Relaxed structures from a DFT study of the aqueous cleavage of the Ge-N bond of Ge(OH)3-NHGe(OH)3 (a cluster model of the oxidised surface of a nitride of Ge) by HF with H3O⁺; 3 further explicit waters, its parts already together

They can include metastable forms and fragments. Learned potentials proposed many of the starting structures.

The reactants' complex (1 F, 2 Ge, 17 H, 1 N and 10 O atoms, charge +1, singlet), relaxed in B3LYP-D4 in a continuum of water:
31
pbc="F F F"
O -0.379 1.773 1.021
Ge -0.586 0.312 1.98
O -1.784 0.717 3.204
O 0.848 -0.41 2.674
N -1.459 -0.989 0.826
Ge -0.554 -1.996 -0.565
O 0.966 -1.255 -1.044
O -1.735 -2.11 -1.865
O -0.222 -3.53 0.229
F -3.128 0.034 -1.259
O -1.605 1.835 -1.348
O 2.764 -0.453 0.81
O 0.762 1.102 -2.288
O 2.036 2.023 -0.06
H 0.554 1.909 0.677
H -1.99 -0.019 3.805
H 1.615 -0.458 2.035
H -1.904 -1.684 1.446
H 0.866 -0.434 -1.604
H -2.36 -1.337 -1.809
H 0.53 -4.009 -0.159
H -1.255 1.904 -0.413
H -2.245 -0.505 0.341
H -0.794 1.562 -1.87
H -2.346 0.984 -1.341
H 3.595 -0.944 0.893
H 2.236 -0.893 0.099
H 1.124 1.266 -3.172
H 1.339 1.581 -1.644
H 2.593 2.795 0.123
H 2.52 1.232 0.279

The products' complex (1 F, 2 Ge, 17 H, 1 N and 10 O atoms, charge +1, singlet), relaxed in B3LYP-D4 in a continuum of water:
31
pbc="F F F"
O -1.586 0.047 2.167
Ge -2.439 0.057 0.617
O -4.184 -0.17 0.679
O -1.796 -1.166 -0.447
N -2.116 1.78 -0.196
Ge 2.24 -1.435 -0.323
O 2.926 -1.916 -1.903
O 0.595 -2.012 0.134
O 2.998 -0.217 0.759
F 3.051 -2.841 0.563
O -0.64 -0.325 -2.821
O 1.439 0.079 -1.289
O 0.623 2.219 0.002
O 1.068 1.077 2.359
H -2.082 0.48 2.884
H 1.728 0.498 1.918
H -0.875 -1.485 -0.188
H -1.091 2.024 -0.164
H 3.423 -2.745 -1.809
H 0.637 -2.835 0.646
H 3.631 -0.655 1.351
H -2.636 2.523 0.288
H -4.654 0.547 1.138
H -2.417 1.78 -1.179
H -1.233 -0.665 -2.115
H 1.167 0.903 -0.78
H -0.571 -1.042 -3.471
H 0.82 1.972 0.949
H 0.687 -0.128 -1.932
H 1.066 3.063 -0.174
H 0.221 0.586 2.335

An intermediate (1 F, 2 Ge, 17 H, 1 N and 10 O atoms, charge +1, singlet), relaxed in B3LYP-D4 in a continuum of water:
31
pbc="F F F"
O 0.318 -2.468 -1.247
Ge 0.679 -2.04 0.416
O 2.457 -1.997 0.527
O -0.01 -3.179 1.57
N 0.023 -0.314 0.872
Ge -1.973 0.047 1.183
O -1.469 1.712 1.659
O -2.273 -0.275 -0.563
O -1.932 -1.325 2.351
F -3.749 0.388 1.52
O 0.138 3.117 -0.103
O 3.275 0.391 -0.709
O 1.313 1.623 -1.821
O -0.43 -0.155 -2.494
H 0.103 -1.683 -1.811
H 2.787 -2.005 1.441
H -0.794 -2.751 1.989
H 0.498 -0.034 1.74
H -2.237 2.247 1.92
H -3.212 -0.168 -0.785
H -2.81 -1.495 2.729
H 0.623 0.938 -2.133
H 0.86 2.225 -1.117
H 0.766 3.622 0.436
H -0.431 2.628 0.542
H 3.052 -0.472 -0.29
H 0.351 0.352 0.164
H 2.089 1.114 -1.377
H 3.981 0.197 -1.345
H -1.204 -0.107 -1.871
H -0.79 -0.133 -3.394

An intermediate (1 F, 2 Ge, 17 H, 1 N and 10 O atoms, charge +1, singlet), relaxed in B3LYP-D4 in a continuum of water:
31
pbc="F F F"
O -2.356 0.515 -2.51
Ge -1.146 -0.135 -1.402
O -1.85 -0.792 0.082
O -0.072 -1.248 -2.238
N -0.21 1.468 -0.925
Ge 1.684 1.503 -0.439
O 2.805 0.402 -1.272
O 2.053 2.539 0.96
O 1.444 0.048 0.863
F 1.923 2.858 -1.663
O -1.131 -3.349 0.64
O 1.289 -2.367 -0.148
O -1.501 2.702 1.237
O -0.708 0.292 2.324
H -2.98 -0.158 -2.83
H -1.636 -1.753 0.228
H 0.522 -1.718 -1.6
H -0.303 2.116 -1.719
H 3.151 0.819 -2.078
H 2.215 3.451 0.67
H 0.685 0.142 1.522
H 1.425 -0.892 0.5
H -1.314 -3.608 1.558
H -1.505 -4.06 0.093
H -1.254 1.991 1.867
H 2.056 -2.959 -0.144
H 0.527 -2.87 0.227
H -0.988 3.477 1.514
H -0.729 1.936 -0.129
H -0.832 -0.185 3.159
H -1.265 -0.165 1.648
